Relaxed structures from a DFT study of these cases:
- an O vacancy with added H near the interface of orthorhombic Hf0.5Zr0.5O2(100) on amorphous SiO2
- an O vacancy near the interface of orthorhombic Hf0.5Zr0.5O2(100) on amorphous SiO2

They can include metastable forms and reference structures, such as a clean host or a free molecule. Learned potentials proposed many of the starting structures, and made any amorphous part.

A periodic cell (HHf25O174Si37Zr25, net moment 1 μB), relaxed in r2SCAN:
262
Lattice="11.3069 0 0 0.0483 11.343 0 0 0 25.8547" pbc="T T T"
O 9.67 7.995 0.001
O 11.173 10.278 0.024
O 6.723 1.07 0.158
O 2.865 6.015 0.151
O 4.942 7.649 0.205
O 7.256 8.845 0.248
O 9.296 1.891 0.287
O 0.331 6.787 0.307
O 4.865 4.116 0.401
O 2.434 10.923 0.362
Zr 2.413 1.844 0.95
Zr 9.102 4.125 0.95
Hf 1.082 4.979 0.938
Hf 3.552 9.302 1.034
Zr 11.274 8.614 1.18
Zr 4.633 5.847 1.286
Zr 6.828 10.697 1.274
Hf 10.457 0.619 1.435
Hf 5.9 2.779 1.359
Hf 8.216 7.403 1.401
O 8.792 10.743 1.736
O 4.243 1.594 1.776
O 10.907 3.692 1.824
O 6.581 6.205 1.866
O 1.852 8.453 1.853
O 7.678 3.327 2.434
O 2.015 3.412 2.435
O 5.312 10.089 2.404
O 0.929 1.094 2.461
O 3.191 5.586 2.65
O 8.881 5.614 2.587
O 4.163 7.912 2.625
O 9.898 7.934 2.557
O 6.476 1.026 2.744
O 11.032 10.242 2.678
O 0.682 6.134 2.917
O 5.278 4.031 3.001
O 7.475 8.684 2.96
O 3.004 10.721 3.025
O 9.776 1.623 3.108
Zr 4.592 0.506 3.624
Zr 0.247 2.856 3.622
Zr 2.405 7.353 3.576
Zr 7.049 5.114 3.655
Zr 9.268 9.711 3.723
Hf 7.937 1.819 4.03
Hf 3.413 4.066 3.999
Hf 10.3 6.308 4.012
Hf 5.646 8.599 3.956
Hf 1.25 10.891 3.982
O 3.486 1.987 4.447
O 10.313 4.251 4.51
O 5.797 6.532 4.485
O 1.214 8.792 4.472
O 8.083 11.104 4.521
O 0.503 1.29 5.037
O 5.069 10.336 5.042
O 7.282 3.563 5.071
O 2.717 5.822 5.095
O 9.566 8.102 5.059
O 1.672 3.559 5.225
O 8.431 5.843 5.236
O 3.887 8.112 5.202
O 6.177 1.295 5.339
O 10.714 10.391 5.27
O 4.666 4.26 5.703
O 0.169 6.522 5.71
O 6.96 8.802 5.668
O 2.471 11.081 5.71
O 9.165 2.019 5.754
Zr 4.449 6.364 6.187
Zr 2.303 1.807 6.295
Zr 9.106 4.086 6.308
Zr 0.091 8.642 6.274
Zr 6.858 10.894 6.306
Hf 10.369 0.642 6.626
Hf 8.176 7.46 6.595
Hf 3.66 9.699 6.625
Hf 5.834 2.876 6.678
Hf 1.339 5.131 6.667
O 1.947 8.559 7.104
O 4.133 1.716 7.183
O 10.95 3.97 7.157
O 6.361 6.27 7.17
O 8.692 10.83 7.161
O 0.841 1.123 7.612
O 9.909 7.966 7.639
O 7.623 3.42 7.728
O 3.14 5.658 7.666
O 5.418 10.238 7.694
O 8.788 5.694 7.835
O 4.31 7.968 7.813
O 11.047 10.224 7.83
O 1.991 3.399 7.943
O 6.532 1.16 7.985
H 5.959 6.663 8.001
O 0.76 6.3 8.318
O 7.514 8.565 8.305
O 9.77 1.761 8.414
O 5.237 3.902 8.44
O 3.074 10.802 8.377
Zr 2.52 7.438 8.87
Zr 9.223 9.741 8.899
Zr 4.767 0.64 8.998
Zr 0.185 2.894 8.98
Zr 7.071 5.047 9.044
Hf 10.232 6.424 9.199
Hf 1.227 10.844 9.155
Hf 5.71 8.742 9.331
Hf 7.947 1.907 9.392
Hf 3.435 4.02 9.365
O 5.759 6.616 9.609
O 1.231 8.787 9.635
O 10.441 4.414 9.833
O 3.525 1.953 9.983
O 8.277 11.263 9.954
O 0.615 1.22 10.142
O 2.728 5.823 10.232
O 9.62 8.166 10.235
O 5.109 10.459 10.325
O 8.431 5.996 10.428
O 10.724 10.389 10.369
O 3.905 8.19 10.497
O 7.167 3.654 10.561
O 6.184 1.41 10.669
O 1.643 3.529 10.659
O 7.044 8.97 10.925
O 0.054 6.604 11.008
O 9.206 2.199 11.109
O 4.632 4.298 11.081
O 2.263 10.854 11.129
Zr 4.461 6.391 11.428
Zr 2.19 1.568 11.543
Zr 9.023 4.253 11.494
Zr 0.176 8.689 11.452
Hf 10.054 0.43 11.684
Zr 6.763 10.959 11.729
Hf 1.225 5.271 11.846
Hf 8.274 7.569 11.845
O 6.389 6.415 12.129
Hf 5.895 3.043 12.191
O 1.876 8.262 12.286
Hf 3.4 9.532 12.294
O 10.882 4.01 12.518
O 8.504 11.147 12.594
O 0.29 1.502 12.651
O 3.011 5.831 12.826
O 9.921 8.214 12.888
O 3.52 1.027 12.968
O 8.765 5.856 13.012
O 11.013 10.356 12.962
O 4.62 7.785 13.142
O 5.191 10.402 13.14
O 6.124 1.274 13.209
O 1.899 3.3 13.302
O 7.435 3.836 13.293
Si 0.285 2.904 13.437
Si 6.112 7.29 13.541
O 7.288 8.35 13.499
O 4.531 3.459 13.642
Si 4.812 0.518 13.826
O 0.799 5.901 13.76
Si 10.362 9.306 14.028
Si 7.809 5.198 14.164
O 2.725 9.913 14.152
Si 2.278 6.165 14.311
Si 3.149 3.545 14.427
O 6.484 6.09 14.607
O 0.332 8.745 14.828
O 11.027 2.718 14.891
O 9.224 9.62 15.136
O 2.863 4.932 15.194
O 2.567 7.486 15.17
Si 1.907 8.971 15.163
O 4.742 0.686 15.449
O 2.843 2.38 15.515
O 8.678 5.021 15.512
O 0.37 0.309 15.969
Si 11.062 1.778 16.204
Si 4.087 1.853 16.399
O 9.543 7.374 16.466
O 9.511 1.574 16.611
O 5.044 3.172 16.564
Si 9.239 8.964 16.635
Si 9.417 5.788 16.741
O 1.826 9.585 16.683
O 10.808 5.016 17.056
Si 0.579 10.512 17.138
O 0.545 2.633 17.327
O 7.495 3.086 17.325
O 7.814 9.167 17.437
O 10.484 9.7 17.393
Si 6.038 3.595 17.768
O 3.664 1.414 17.906
Si 8.694 2.175 17.864
Si 11.084 3.815 18.125
O 8.648 5.589 18.135
O 6.102 5.171 18.165
O 0.893 11.34 18.497
O 8.063 0.948 18.691
O 9.732 3.101 18.711
Si 7.094 8.928 18.901
Si 7.345 5.822 19.021
O 5.567 2.759 19.07
O 5.477 9.077 19.183
O 0.669 4.333 19.341
O 7.32 7.394 19.311
Si 4.257 1.86 19.367
O 1.282 6.91 19.688
O 7.81 9.962 19.92
Si 8.455 0.072 19.985
Si 0.33 10.963 19.965
O 0.559 9.385 20.076
O 10.083 11.273 20.075
O 4.718 0.541 20.154
O 3.298 2.668 20.413
O 7.478 5.068 20.438
Si 1.16 5.445 20.371
O 3.092 8.736 20.41
Si 1.555 8.245 20.572
Si 4.7 8.799 20.603
O 2.624 5.108 20.936
O 1.006 0.453 21.128
O 5.078 4.388 21.208
O 7.991 0.884 21.278
O 5.203 7.442 21.34
Si 3.57 3.923 21.44
Si 4.694 0.16 21.731
Si 6.583 4.622 21.703
O 0.17 5.536 21.656
O 5.075 9.934 21.704
O 1.077 7.948 22.098
O 7.208 3.255 22.27
O 3.267 0.411 22.386
Si 7.24 1.66 22.439
Si 1.695 0.661 22.557
O 5.752 1.048 22.57
O 6.505 5.773 22.845
Si 0.448 6.63 22.826
Si 5.468 7.021 22.885
O 3.385 3.686 23.039
O 1.403 2.143 23.144
O 4.086 6.678 23.637
O 10.395 6.783 23.68
O 6.174 8.224 23.737
O 1.213 10.934 23.666
O 8.097 1.403 23.793
O 1.608 6.205 23.853
Si 2.511 2.859 24.131
Si 2.824 6.945 24.65
O 3.307 1.739 24.964
O 2.661 8.478 25.14
Si 5.88 8.681 25.241
Si 7.919 1.91 25.289
Si 10.18 6.45 25.267
Si 1.125 11.109 25.254
O 1.865 3.591 25.483
O 10.674 4.801 25.518
O 7.425 3.412 25.645
O 5.203 10.106 25.624
O 0.582 1.234 25.782
O 8.63 5.904 25.818

A periodic cell (HHf25O174Si37Zr25, charge -1), relaxed in r2SCAN:
262
Lattice="11.3069 0 0 0.0483 11.343 0 0 0 25.8547" pbc="T T T"
O 9.693 7.987 -0.002
O 11.193 10.262 0.025
O 2.886 6.005 0.14
O 6.74 1.062 0.16
O 4.953 7.649 0.213
O 7.272 8.842 0.23
O 9.316 1.882 0.274
O 0.359 6.786 0.297
O 4.888 4.115 0.383
O 2.45 10.917 0.36
Zr 9.12 4.122 0.945
Zr 2.419 1.839 0.957
Hf 1.108 4.985 0.965
Hf 3.563 9.304 1.061
Zr 11.3 8.603 1.191
Zr 4.649 5.836 1.288
Zr 6.843 10.685 1.279
Hf 10.47 0.61 1.436
Hf 5.911 2.777 1.355
Hf 8.23 7.401 1.389
O 8.808 10.743 1.726
O 4.255 1.595 1.764
O 10.925 3.686 1.818
O 6.602 6.199 1.843
O 1.872 8.443 1.86
O 7.691 3.316 2.42
O 2.027 3.401 2.436
O 5.312 10.077 2.387
O 0.945 1.084 2.452
O 9.909 7.928 2.55
O 3.182 5.573 2.622
O 8.899 5.609 2.568
O 4.167 7.901 2.643
O 6.481 1.018 2.744
O 11.045 10.234 2.682
O 0.694 6.134 2.907
O 7.483 8.696 2.933
O 5.289 4.046 2.979
O 3.015 10.72 3.007
O 9.791 1.619 3.097
Zr 4.598 0.504 3.626
Zr 0.264 2.851 3.621
Zr 7.068 5.117 3.648
Zr 2.431 7.328 3.619
Zr 9.282 9.701 3.729
Hf 7.951 1.812 4.025
Hf 3.433 4.082 4.011
Hf 10.305 6.311 4.008
Hf 5.656 8.594 3.953
Hf 1.267 10.883 3.989
O 3.51 1.994 4.44
O 5.828 6.532 4.45
O 10.348 4.253 4.501
O 1.256 8.796 4.485
O 8.103 11.102 4.511
O 0.522 1.284 5.027
O 9.575 8.1 5.047
O 5.077 10.335 5.018
O 7.3 3.56 5.051
O 2.757 5.81 5.083
O 1.685 3.552 5.216
O 8.478 5.836 5.211
O 3.946 8.082 5.245
O 6.208 1.291 5.346
O 10.734 10.386 5.274
O 6.978 8.813 5.636
O 9.191 2.026 5.735
O 4.694 4.253 5.697
O 0.195 6.54 5.684
O 2.501 11.085 5.701
Zr 2.324 1.813 6.302
Zr 9.112 4.084 6.302
Zr 4.583 6.349 6.277
Zr 0.096 8.635 6.289
Zr 6.873 10.884 6.306
Hf 10.389 0.652 6.623
Hf 1.332 5.131 6.634
Hf 8.133 7.443 6.592
Hf 3.662 9.677 6.622
Hf 5.868 2.886 6.678
O 6.438 6.242 7.101
O 1.951 8.56 7.134
O 4.155 1.737 7.168
O 10.947 3.964 7.154
O 8.709 10.878 7.155
O 0.856 1.131 7.603
O 3.084 5.665 7.619
O 9.9 7.964 7.627
O 5.404 10.261 7.646
O 7.655 3.43 7.715
O 8.783 5.706 7.849
O 4.338 7.959 7.849
O 11.057 10.226 7.831
O 2.003 3.413 7.932
O 6.539 1.172 8.005
O 7.532 8.682 8.249
O 0.729 6.272 8.308
O 9.785 1.76 8.417
O 5.263 3.965 8.401
O 3.078 10.818 8.367
Zr 6.966 5.242 8.924
Zr 2.557 7.379 8.892
Zr 9.235 9.766 8.886
Zr 4.746 0.669 8.985
Zr 0.212 2.884 8.974
Hf 10.227 6.421 9.195
Hf 1.247 10.795 9.17
Hf 5.747 8.764 9.288
Hf 7.954 1.953 9.366
Hf 3.422 4.166 9.351
H 4.31 5.891 9.426
O 1.224 8.738 9.656
O 10.335 4.35 9.824
O 6.102 6.823 9.775
O 3.542 1.989 9.974
O 8.332 11.318 9.981
O 0.622 1.189 10.118
O 9.581 8.164 10.201
O 5.155 10.493 10.279
O 7.295 3.727 10.433
O 2.438 5.848 10.351
O 8.472 5.95 10.425
O 10.731 10.365 10.377
O 3.907 8.18 10.477
O 1.587 3.515 10.65
O 6.21 1.478 10.668
O 7.089 9.06 10.935
O 9.186 2.232 11.144
O 4.617 4.262 11.08
O 11.214 6.545 11.084
O 2.313 10.847 11.113
Zr 4.45 6.348 11.327
Zr 0.127 8.647 11.448
Zr 2.203 1.571 11.498
Zr 9.055 4.297 11.524
Hf 10.022 0.432 11.661
Zr 6.764 11.005 11.716
Hf 8.202 7.565 11.796
Hf 1.192 5.271 11.898
Hf 5.909 3.067 12.147
O 6.343 6.33 12.18
O 1.828 8.244 12.296
Hf 3.387 9.474 12.305
O 0.292 1.49 12.628
O 10.844 3.995 12.571
O 8.489 11.191 12.624
O 3.024 5.832 12.832
O 9.839 8.229 12.867
O 3.482 1.079 12.986
O 8.766 5.849 13.019
O 10.983 10.35 12.95
O 4.601 7.808 13.129
O 5.158 10.439 13.103
O 6.096 1.31 13.193
O 1.89 3.325 13.298
O 7.452 3.837 13.264
Si 0.291 2.872 13.434
Si 6.064 7.253 13.543
O 7.251 8.305 13.484
O 4.553 3.467 13.627
Si 4.783 0.548 13.8
O 0.808 5.913 13.815
Si 10.32 9.303 14.007
O 2.692 9.909 14.148
Si 7.79 5.201 14.16
Si 2.306 6.168 14.314
Si 3.165 3.558 14.402
O 6.47 6.078 14.641
O 0.293 8.736 14.813
O 11.044 2.693 14.894
Si 1.871 8.961 15.149
O 9.194 9.615 15.134
O 2.902 4.938 15.196
O 2.566 7.494 15.18
O 4.735 0.692 15.433
O 2.846 2.4 15.502
O 8.667 5.005 15.507
O 0.358 0.295 15.974
Si 11.065 1.767 16.208
Si 4.084 1.858 16.381
O 9.528 7.363 16.462
O 9.512 1.576 16.616
O 5.053 3.169 16.559
Si 9.22 8.953 16.624
Si 9.407 5.775 16.731
O 1.791 9.562 16.68
O 10.799 5.004 17.053
Si 0.555 10.495 17.139
O 0.545 2.622 17.335
O 7.499 3.085 17.337
O 7.796 9.152 17.432
O 10.456 9.692 17.396
Si 6.038 3.591 17.766
O 3.66 1.421 17.893
Si 8.697 2.172 17.87
Si 11.084 3.809 18.124
O 8.643 5.582 18.13
O 6.097 5.167 18.167
O 0.872 11.33 18.496
O 8.069 0.94 18.691
O 9.735 3.095 18.721
Si 7.087 8.918 18.897
Si 7.343 5.815 19.019
O 5.565 2.754 19.067
O 5.471 9.068 19.179
O 0.674 4.333 19.335
O 7.317 7.387 19.316
Si 4.252 1.857 19.355
O 1.29 6.907 19.684
O 7.802 9.954 19.914
Si 8.45 0.062 19.987
Si 0.323 10.955 19.969
O 4.71 0.536 20.14
O 0.559 9.377 20.071
O 10.075 11.256 20.094
O 3.297 2.665 20.407
O 7.48 5.058 20.434
Si 1.169 5.441 20.367
O 3.093 8.736 20.413
Si 1.557 8.241 20.571
Si 4.701 8.797 20.605
O 2.636 5.105 20.923
O 1 0.447 21.129
O 5.083 4.373 21.214
O 7.978 0.877 21.274
O 5.207 7.442 21.34
Si 3.572 3.915 21.44
Si 4.691 0.162 21.721
Si 6.589 4.616 21.704
O 0.183 5.531 21.652
O 5.081 9.937 21.698
O 1.076 7.947 22.094
O 7.221 3.253 22.271
O 3.263 0.409 22.371
Si 7.238 1.657 22.442
Si 1.693 0.658 22.56
O 5.743 1.058 22.558
O 6.515 5.773 22.838
Si 0.46 6.624 22.826
Si 5.475 7.021 22.887
O 3.377 3.68 23.035
O 1.401 2.142 23.141
O 4.096 6.672 23.634
O 10.407 6.774 23.676
O 6.176 8.225 23.735
O 1.22 10.927 23.664
O 8.096 1.389 23.789
O 1.627 6.204 23.841
Si 2.509 2.854 24.137
Si 2.835 6.945 24.653
O 3.308 1.727 24.954
O 2.674 8.477 25.137
Si 5.884 8.681 25.243
Si 7.934 1.901 25.29
Si 10.202 6.444 25.269
Si 1.14 11.098 25.257
O 1.875 3.586 25.49
O 10.697 4.802 25.522
O 7.443 3.405 25.632
O 5.213 10.107 25.62
O 0.593 1.224 25.775
O 8.647 5.899 25.804

A periodic cell (HHf25O174Si37Zr25, charge -1), relaxed in r2SCAN:
262
Lattice="11.3069 0 0 0.0483 11.343 0 0 0 25.8547" pbc="T T T"
O 11.148 10.26 0.014
O 2.866 5.982 0.14
O 6.714 1.038 0.17
O 4.928 7.622 0.208
O 9.287 1.851 0.282
O 0.335 6.758 0.293
O 7.243 8.82 0.268
O 4.858 4.081 0.398
O 2.41 10.892 0.357
Zr 2.404 1.815 0.971
Zr 9.098 4.09 0.956
Hf 1.086 4.956 0.964
Hf 3.526 9.278 1.043
Zr 11.274 8.59 1.163
Zr 4.626 5.81 1.295
Zr 6.82 10.673 1.29
Hf 5.884 2.746 1.373
Hf 8.216 7.367 1.394
Hf 10.437 0.59 1.457
O 8.781 10.7 1.749
O 4.239 1.548 1.771
O 10.907 3.651 1.823
O 6.584 6.164 1.834
O 1.833 8.425 1.858
O 7.673 3.277 2.438
O 5.29 10.033 2.375
O 0.924 1.058 2.458
O 2.014 3.369 2.451
O 9.904 7.896 2.522
O 3.173 5.54 2.641
O 8.888 5.574 2.562
O 4.109 7.861 2.608
O 11.031 10.208 2.681
O 6.457 0.981 2.776
O 0.696 6.092 2.897
O 5.275 3.987 2.99
O 7.476 8.617 3.005
O 2.997 10.697 3.01
O 9.766 1.581 3.12
Zr 4.584 0.457 3.647
Zr 0.249 2.825 3.631
Zr 7.051 5.073 3.648
Zr 2.396 7.298 3.623
Zr 9.294 9.644 3.744
Hf 5.584 8.52 3.907
Hf 3.443 4.063 4.038
Hf 10.313 6.252 3.99
Hf 1.249 10.866 3.984
Hf 7.915 1.764 4.083
O 5.709 6.424 4.382
O 3.534 1.976 4.462
O 10.337 4.232 4.507
O 1.218 8.787 4.473
O 8.09 11.032 4.517
O 0.522 1.264 5.025
O 9.639 7.989 4.989
O 5.085 10.293 5.005
O 7.277 3.531 5.064
O 2.759 5.787 5.11
O 1.68 3.538 5.234
O 8.443 5.824 5.194
O 3.869 8.067 5.218
O 10.694 10.385 5.296
O 6.295 1.199 5.461
O 9.223 2.061 5.734
O 4.682 4.222 5.736
O 0.223 6.511 5.69
O 6.629 8.528 5.696
O 2.507 11.082 5.687
H 8.555 9.389 6.245
Zr 2.32 1.8 6.288
Zr 9.108 4.106 6.308
Zr 4.613 6.348 6.262
Zr 0.085 8.621 6.27
Zr 7.01 10.548 6.302
Hf 10.365 0.685 6.648
Hf 8.161 7.481 6.557
Hf 3.691 9.687 6.594
Hf 5.881 2.814 6.683
Hf 1.39 5.142 6.659
O 6.447 6.231 7.107
O 1.93 8.586 7.113
O 4.116 1.748 7.203
O 10.963 4.016 7.164
O 8.626 11.226 7.407
O 0.84 1.153 7.602
O 7.651 3.453 7.713
O 3.165 5.697 7.687
O 9.936 7.976 7.674
O 5.409 10.293 7.676
O 8.795 5.744 7.833
O 11.017 10.258 7.823
O 4.296 8.017 7.852
O 2.018 3.427 7.952
O 6.426 1.317 8.171
O 0.771 6.29 8.34
O 7.496 8.734 8.264
O 5.247 4.013 8.428
O 3.057 10.819 8.361
O 9.82 1.872 8.474
Zr 6.943 5.248 8.896
Zr 2.516 7.468 8.866
Zr 9.232 9.812 8.872
Zr 4.713 0.665 9.001
Zr 0.203 2.955 8.976
Hf 1.22 10.868 9.141
Hf 10.222 6.477 9.184
Hf 5.693 8.771 9.302
Hf 7.952 1.946 9.368
Hf 3.453 4.086 9.351
O 1.211 8.805 9.64
O 5.728 6.676 9.685
O 10.334 4.424 9.845
O 3.551 2.031 10.025
O 0.679 1.267 10.104
O 8.347 11.329 10.086
O 9.601 8.22 10.238
O 2.746 5.869 10.259
O 5.139 10.5 10.318
O 7.317 3.731 10.41
O 8.42 6.029 10.4
O 10.736 10.44 10.37
O 3.893 8.248 10.54
O 1.615 3.6 10.661
O 6.227 1.479 10.766
O 7.038 9.002 10.931
O 11.331 6.617 11.02
O 4.688 4.349 11.073
O 2.275 10.883 11.118
O 9.181 2.267 11.199
Zr 4.476 6.448 11.448
Zr 0.155 8.728 11.446
Zr 2.181 1.603 11.531
Zr 9.047 4.33 11.499
Hf 9.961 0.452 11.687
Hf 8.254 7.613 11.823
Zr 6.758 11.004 11.759
Hf 1.24 5.324 11.857
Hf 5.916 3.073 12.145
O 6.409 6.438 12.164
O 1.85 8.293 12.298
Hf 3.38 9.568 12.296
O 10.873 4.059 12.532
O 0.267 1.531 12.61
O 8.473 11.172 12.693
O 3.017 5.863 12.844
O 9.904 8.236 12.886
O 3.474 1.025 12.992
O 8.794 5.87 13.009
O 10.988 10.385 12.96
O 5.174 10.43 13.144
O 6.089 1.321 13.25
O 4.632 7.804 13.181
O 1.89 3.321 13.294
O 7.452 3.87 13.252
Si 0.274 2.919 13.412
O 7.302 8.375 13.518
O 4.527 3.465 13.607
Si 6.127 7.316 13.567
Si 4.783 0.544 13.834
O 0.804 5.919 13.786
Si 10.345 9.329 14.022
Si 7.821 5.218 14.153
O 2.713 9.921 14.172
Si 2.285 6.179 14.329
Si 3.154 3.557 14.405
O 6.513 6.111 14.631
O 0.313 8.768 14.833
O 11.023 2.72 14.869
O 9.211 9.629 15.142
O 2.886 4.94 15.193
O 2.553 7.498 15.201
Si 1.889 8.983 15.173
O 4.711 0.682 15.466
O 2.838 2.403 15.507
O 8.694 5.008 15.498
O 0.349 0.309 15.965
Si 11.057 1.786 16.183
Si 4.066 1.859 16.4
O 9.529 7.37 16.467
O 9.506 1.597 16.598
O 5.044 3.163 16.574
Si 9.223 8.961 16.63
Si 9.413 5.782 16.735
O 1.8 9.592 16.7
O 10.809 5.025 17.064
Si 0.55 10.518 17.142
O 0.548 2.638 17.303
O 7.493 3.076 17.357
O 7.795 9.154 17.431
O 10.458 9.701 17.403
Si 6.03 3.577 17.785
O 3.628 1.431 17.909
Si 8.707 2.173 17.872
Si 11.098 3.814 18.117
O 8.632 5.571 18.12
O 6.088 5.153 18.185
O 0.793 0.02 18.498
O 8.107 0.928 18.694
O 9.75 3.099 18.714
Si 7.085 8.912 18.898
Si 7.34 5.806 19.024
O 5.557 2.73 19.08
O 5.47 9.052 19.185
O 0.702 4.321 19.325
O 7.324 7.38 19.309
Si 4.234 1.847 19.372
O 1.304 6.895 19.685
O 7.796 9.948 19.914
Si 8.457 0.049 19.998
O 0.597 9.379 20.047
Si 0.328 10.953 19.975
O 4.676 0.512 20.142
O 10.076 11.218 20.137
O 3.294 2.656 20.433
O 7.482 5.056 20.441
Si 1.18 5.429 20.367
O 3.104 8.712 20.443
Si 1.562 8.229 20.576
Si 4.713 8.781 20.619
O 2.641 5.097 20.943
O 1.009 0.448 21.128
O 5.088 4.361 21.223
O 7.968 0.869 21.274
O 5.227 7.429 21.35
Si 3.576 3.907 21.463
O 0.177 5.514 21.639
Si 4.68 0.145 21.726
Si 6.593 4.607 21.712
O 5.099 9.927 21.704
O 1.044 7.936 22.088
O 7.23 3.244 22.273
O 3.255 0.368 22.391
Si 7.227 1.648 22.443
O 5.725 1.066 22.544
Si 1.688 0.648 22.567
Si 0.444 6.603 22.82
O 6.517 5.756 22.852
Si 5.478 7.004 22.901
O 1.409 2.136 23.141
O 3.389 3.669 23.058
O 4.09 6.656 23.632
O 10.391 6.732 23.671
O 1.187 10.927 23.666
O 8.068 1.366 23.797
O 1.619 6.184 23.827
O 6.179 8.204 23.752
Si 2.512 2.837 24.151
Si 2.824 6.919 24.65
O 3.297 1.702 24.966
O 2.649 8.451 25.13
Si 7.906 1.878 25.298
Si 10.179 6.412 25.267
Si 5.868 8.659 25.257
Si 1.1 11.098 25.259
O 1.868 3.567 25.497
O 10.677 4.768 25.527
O 7.418 3.381 25.643
O 5.191 10.085 25.616
O 0.567 1.22 25.79
O 8.629 5.867 25.808
O 9.663 7.959 25.832
